Relaxed structures from a DFT study of Al(Me-amd) adsorbed on Al/Sc-terminated Al3Sc(111)

They can include metastable forms and reference structures, such as a clean host or a free molecule. Learned potentials proposed many of the starting structures, and made any amorphous part.

A slab (Al49C4H9N2Sc16), relaxed in rev-vdW-DF2 with the first 32 atoms held:
80
Lattice="11.5808 0 0 -5.7904 10.0292 0 0 0 27.5" pbc="T T F"
Sc 0 0 6
Al 2.895 0 6
Sc 5.79 0 6
Al 8.686 0 6
Al -1.448 2.507 6
Al 1.448 2.507 6
Al 4.343 2.507 6
Al 7.238 2.507 6
Sc -2.895 5.015 6
Al 0 5.015 6
Sc 2.895 5.015 6
Al 5.79 5.015 6
Al -4.343 7.522 6
Al -1.448 7.522 6
Al 1.448 7.522 6
Al 4.343 7.522 6
Al 1.448 0.836 8.364
Al 4.343 0.836 8.364
Al 7.238 0.836 8.364
Al 10.133 0.836 8.364
Sc 0 3.343 8.364
Al 2.895 3.343 8.364
Sc 5.79 3.343 8.364
Al 8.686 3.343 8.364
Al -1.448 5.85 8.364
Al 1.448 5.85 8.364
Al 4.343 5.85 8.364
Al 7.238 5.85 8.364
Sc -2.895 8.358 8.364
Al 0 8.358 8.364
Sc 2.895 8.358 8.364
Al 5.79 8.358 8.364
Al -0.019 1.674 10.746
Sc 2.893 1.662 10.738
Al 5.805 1.672 10.744
Sc 8.683 1.657 10.69
Sc -0.007 6.692 10.671
Sc 5.797 6.695 10.671
Al -1.411 4.155 10.78
Al 1.459 4.211 10.817
Al 4.325 4.213 10.811
Al 7.193 4.154 10.785
Al -2.897 6.714 10.769
Al 2.893 6.675 10.845
Al -4.333 9.175 10.761
Al -1.459 9.173 10.762
Al 1.468 9.174 10.791
Al 4.313 9.172 10.793
Al 1.13 2.643 13.049
Al 4.661 2.654 13.038
Sc 0.031 0.01 13.109
Sc 5.754 0.015 13.115
Sc 8.684 5.01 13.051
Al -0.059 5.062 13.222
Al 5.833 5.074 13.233
Al -1.405 7.458 13.241
Al 1.45 7.539 13.181
Al 4.34 7.529 13.187
Al 7.195 7.47 13.242
Al -2.901 9.704 13.183
Al 7.322 2.493 13.258
Al 10.054 2.498 13.253
Al 2.889 9.982 13.254
Sc 2.895 4.864 13.594
Al 2.909 1.778 14.627
H 2.871 6.646 15.468
N 2.903 4.572 15.83
C 2.898 5.952 16.325
N 2.91 2.314 16.428
C 2.91 3.62 16.765
H 2.902 0.29 16.939
H 2.008 6.182 16.937
H 3.808 6.202 16.898
C 2.91 1.265 17.448
H 2.018 1.305 18.094
H 3.811 1.296 18.083
C 2.916 4.008 18.223
H 3.783 4.649 18.442
H 2.019 4.598 18.464
H 2.949 3.147 18.893

A slab (Al49C4H9N2Sc16), relaxed in rev-vdW-DF2 with the first 32 atoms held:
80
Lattice="11.5808 0 0 -5.7904 10.0292 0 0 0 27.5" pbc="T T F"
Sc 0 0 6
Al 2.895 0 6
Sc 5.79 0 6
Al 8.686 0 6
Al -1.448 2.507 6
Al 1.448 2.507 6
Al 4.343 2.507 6
Al 7.238 2.507 6
Sc -2.895 5.015 6
Al 0 5.015 6
Sc 2.895 5.015 6
Al 5.79 5.015 6
Al -4.343 7.522 6
Al -1.448 7.522 6
Al 1.448 7.522 6
Al 4.343 7.522 6
Al 1.448 0.836 8.364
Al 4.343 0.836 8.364
Al 7.238 0.836 8.364
Al 10.133 0.836 8.364
Sc 0 3.343 8.364
Al 2.895 3.343 8.364
Sc 5.79 3.343 8.364
Al 8.686 3.343 8.364
Al -1.448 5.85 8.364
Al 1.448 5.85 8.364
Al 4.343 5.85 8.364
Al 7.238 5.85 8.364
Sc -2.895 8.358 8.364
Al 0 8.358 8.364
Sc 2.895 8.358 8.364
Al 5.79 8.358 8.364
Sc 2.891 1.676 10.684
Sc 8.677 1.7 10.681
Sc -0.008 6.689 10.727
Sc 5.81 6.669 10.679
Al 0 1.671 10.824
Al 5.776 1.7 10.766
Al -1.412 4.162 10.776
Al 1.418 4.159 10.77
Al 4.353 4.159 10.759
Al 7.205 4.162 10.765
Al -2.895 6.736 10.779
Al 2.897 6.727 10.783
Al -4.35 9.205 10.818
Al -1.485 9.187 10.776
Al 1.48 9.18 10.789
Al 4.352 9.202 10.812
Al 8.64 0.275 13.066
Sc 2.887 5.024 13.092
Sc 8.675 5.015 13.059
Al 4.576 7.34 13.076
Sc 0.004 10.021 13.1
Al 1.431 2.529 13.17
Al 4.317 2.503 13.248
Al -1.425 2.577 13.226
Al 7.175 2.559 13.236
Al -0.022 4.95 13.248
Al 5.79 4.922 13.215
Al 1.234 7.404 13.24
Al -4.272 7.528 13.214
Al -2.894 10.012 13.169
Al -1.52 7.544 13.253
Sc 5.68 9.973 13.586
Al 3.054 8.449 14.741
H 1.491 0.856 15.462
N 5.482 9.866 15.862
C 0.893 0.537 16.331
N 3.546 8.73 16.517
C 4.683 9.399 16.819
H 0.655 1.453 16.9
H -4.241 9.921 16.942
H 1.829 7.684 17.085
C 2.674 8.199 17.566
H 3.186 7.461 18.205
H 2.252 8.992 18.205
C 5.044 9.612 18.269
H 10.97 0.655 18.474
H 6.004 9.123 18.497
H 4.292 9.224 18.957

A slab (Al49C4H9N2Sc16), relaxed in rev-vdW-DF2 with the first 32 atoms held:
80
Lattice="11.5808 0 0 -5.7904 10.0292 0 0 0 27.5" pbc="T T F"
Sc 0 0 6
Al 2.895 0 6
Sc 5.79 0 6
Al 8.686 0 6
Al -1.448 2.507 6
Al 1.448 2.507 6
Al 4.343 2.507 6
Al 7.238 2.507 6
Sc -2.895 5.015 6
Al 0 5.015 6
Sc 2.895 5.015 6
Al 5.79 5.015 6
Al -4.343 7.522 6
Al -1.448 7.522 6
Al 1.448 7.522 6
Al 4.343 7.522 6
Al 1.448 0.836 8.364
Al 4.343 0.836 8.364
Al 7.238 0.836 8.364
Al 10.133 0.836 8.364
Sc 0 3.343 8.364
Al 2.895 3.343 8.364
Sc 5.79 3.343 8.364
Al 8.686 3.343 8.364
Al -1.448 5.85 8.364
Al 1.448 5.85 8.364
Al 4.343 5.85 8.364
Al 7.238 5.85 8.364
Sc -2.895 8.358 8.364
Al 0 8.358 8.364
Sc 2.895 8.358 8.364
Al 5.79 8.358 8.364
Sc 2.891 1.674 10.706
Sc 8.688 1.676 10.708
Sc -0.002 6.684 10.707
Sc 5.792 6.687 10.701
Al -0.002 1.7 10.788
Al 5.788 1.709 10.776
Al -1.424 4.167 10.782
Al 1.427 4.171 10.79
Al 4.352 4.166 10.768
Al 7.231 4.166 10.756
Al -2.888 6.704 10.762
Al 2.884 6.703 10.763
Al -4.326 9.193 10.768
Al -1.478 9.179 10.775
Al 1.475 9.179 10.773
Al 4.325 9.198 10.757
Sc 5.791 0.002 13.055
Al 5.791 4.912 13.141
Sc 2.916 5.029 13.109
Sc 8.673 5.023 13.085
Al 4.256 7.576 13.106
Sc 5.789 10.011 13.099
Al 2.903 0.002 13.245
Al 8.666 0.003 13.239
Al 4.346 2.5 13.249
Al -1.432 7.531 13.248
Al 1.437 7.542 13.245
Al -4.259 7.573 13.171
Al -1.433 2.524 13.256
Al 1.439 2.514 13.261
Al 7.24 2.492 13.25
Al -0.005 4.997 13.254
Al 5.793 6.678 15.123
H 7.93 4.397 16.323
H 3.527 8.839 16.367
N 6.571 5.906 16.734
N 5.003 7.432 16.735
C 7.566 4.969 17.192
C 4.012 8.356 17.228
C 5.786 6.665 17.503
H -3.144 5.467 17.653
H 3.224 7.854 17.817
H 7.16 4.237 17.911
H 4.454 9.152 17.855
C 5.763 6.679 18.997
H 6.47 5.959 19.423
H 4.751 6.446 19.361
H 6.014 7.686 19.367

A slab (Al49C4H9N2Sc16), relaxed in rev-vdW-DF2 with the first 32 atoms held:
80
Lattice="11.5808 0 0 -5.7904 10.0292 0 0 0 27.5" pbc="T T F"
Sc 0 0 6
Al 2.895 0 6
Sc 5.79 0 6
Al 8.686 0 6
Al -1.448 2.507 6
Al 1.448 2.507 6
Al 4.343 2.507 6
Al 7.238 2.507 6
Sc -2.895 5.015 6
Al 0 5.015 6
Sc 2.895 5.015 6
Al 5.79 5.015 6
Al -4.343 7.522 6
Al -1.448 7.522 6
Al 1.448 7.522 6
Al 4.343 7.522 6
Al 1.448 0.836 8.364
Al 4.343 0.836 8.364
Al 7.238 0.836 8.364
Al 10.133 0.836 8.364
Sc 0 3.343 8.364
Al 2.895 3.343 8.364
Sc 5.79 3.343 8.364
Al 8.686 3.343 8.364
Al -1.448 5.85 8.364
Al 1.448 5.85 8.364
Al 4.343 5.85 8.364
Al 7.238 5.85 8.364
Sc -2.895 8.358 8.364
Al 0 8.358 8.364
Sc 2.895 8.358 8.364
Al 5.79 8.358 8.364
Sc 2.899 1.674 10.708
Sc 8.678 1.672 10.707
Sc 0.001 6.688 10.701
Sc 5.789 6.686 10.707
Al -0.003 1.712 10.778
Al 5.787 1.708 10.782
Al -1.447 4.166 10.756
Al 1.444 4.165 10.753
Al 4.359 4.173 10.789
Al 7.215 4.173 10.791
Al -2.904 6.708 10.774
Al 2.9 6.709 10.775
Al -4.318 9.18 10.771
Al -1.467 9.196 10.757
Al 1.461 9.196 10.759
Al 4.311 9.179 10.775
Sc 0 0 13.054
Al -0.006 4.889 13.086
Sc -2.872 5.026 13.109
Sc 2.868 5.027 13.11
Sc -0.001 10.024 13.076
Al 8.688 -0.001 13.244
Al -4.351 7.541 13.241
Al 4.357 7.533 13.249
Al -1.518 7.575 13.151
Al 1.519 7.581 13.181
Al -2.91 10.028 13.241
Al 1.45 2.482 13.251
Al 4.355 2.526 13.256
Al 7.228 2.518 13.262
Al 10.132 2.493 13.254
Al 5.783 4.999 13.254
Al 0.016 6.59 15.119
H -0.925 9.588 16.273
H 0.658 3.542 16.401
N 0.2 5.533 16.744
N -0.304 7.662 16.715
C -0.623 8.998 17.153
C 0.443 4.205 17.251
C -0.093 6.6 17.496
H 0.238 9.508 17.619
H -0.431 3.792 17.785
H 1.312 4.169 17.933
H -1.47 9.021 17.861
C -0.173 6.574 18.989
H -0.948 5.862 19.312
H 0.782 6.223 19.41
H -0.402 7.561 19.403

A slab (Al49C4H9N2Sc16), relaxed in rev-vdW-DF2 with the first 32 atoms held:
80
Lattice="11.5808 0 0 -5.7904 10.0292 0 0 0 27.5" pbc="T T F"
Sc 0 0 6
Al 2.895 0 6
Sc 5.79 0 6
Al 8.686 0 6
Al -1.448 2.507 6
Al 1.448 2.507 6
Al 4.343 2.507 6
Al 7.238 2.507 6
Sc -2.895 5.015 6
Al 0 5.015 6
Sc 2.895 5.015 6
Al 5.79 5.015 6
Al -4.343 7.522 6
Al -1.448 7.522 6
Al 1.448 7.522 6
Al 4.343 7.522 6
Al 1.448 0.836 8.364
Al 4.343 0.836 8.364
Al 7.238 0.836 8.364
Al 10.133 0.836 8.364
Sc 0 3.343 8.364
Al 2.895 3.343 8.364
Sc 5.79 3.343 8.364
Al 8.686 3.343 8.364
Al -1.448 5.85 8.364
Al 1.448 5.85 8.364
Al 4.343 5.85 8.364
Al 7.238 5.85 8.364
Sc -2.895 8.358 8.364
Al 0 8.358 8.364
Sc 2.895 8.358 8.364
Al 5.79 8.358 8.364
Sc 2.893 1.674 10.711
Sc 8.684 1.681 10.713
Sc -0.006 6.686 10.724
Sc 5.799 6.683 10.706
Al 0.003 1.702 10.771
Al 5.783 1.705 10.771
Al -1.423 4.166 10.77
Al 1.423 4.162 10.769
Al 4.359 4.164 10.768
Al 7.205 4.163 10.772
Al -2.896 6.724 10.774
Al 2.893 6.716 10.764
Al -4.321 9.189 10.77
Al -1.481 9.185 10.77
Al 1.469 9.182 10.764
Al 4.316 9.181 10.764
Al 8.676 0.133 13.136
Sc 2.891 5.029 13.082
Sc 8.678 5.016 13.059
Al 4.451 7.457 13.125
Sc 0.006 10.023 13.074
Sc 5.771 10.022 13.087
Al -1.418 2.543 13.24
Al 7.199 2.539 13.247
Al -0.018 4.963 13.239
Al 5.79 4.964 13.232
Al -4.302 7.543 13.236
Al -1.502 7.539 13.248
Al 1.32 7.455 13.168
Al 1.437 2.511 13.252
Al 4.346 2.516 13.253
Al -2.904 10.02 13.251
Al 2.85 8.376 15.058
H 6.53 0.69 16.241
H 5.053 6.189 16.312
N 2.069 9.179 16.644
N 3.603 7.62 16.683
C 6.868 0.09 17.101
C 4.574 6.673 17.177
C 2.822 8.405 17.432
H 0.191 9.622 17.534
H 7.27 0.794 17.85
H 4.114 5.879 17.79
H 5.371 7.156 17.77
C 2.772 8.425 18.926
H 1.785 8.082 19.271
H 2.904 9.452 19.297
H 3.543 7.783 19.367
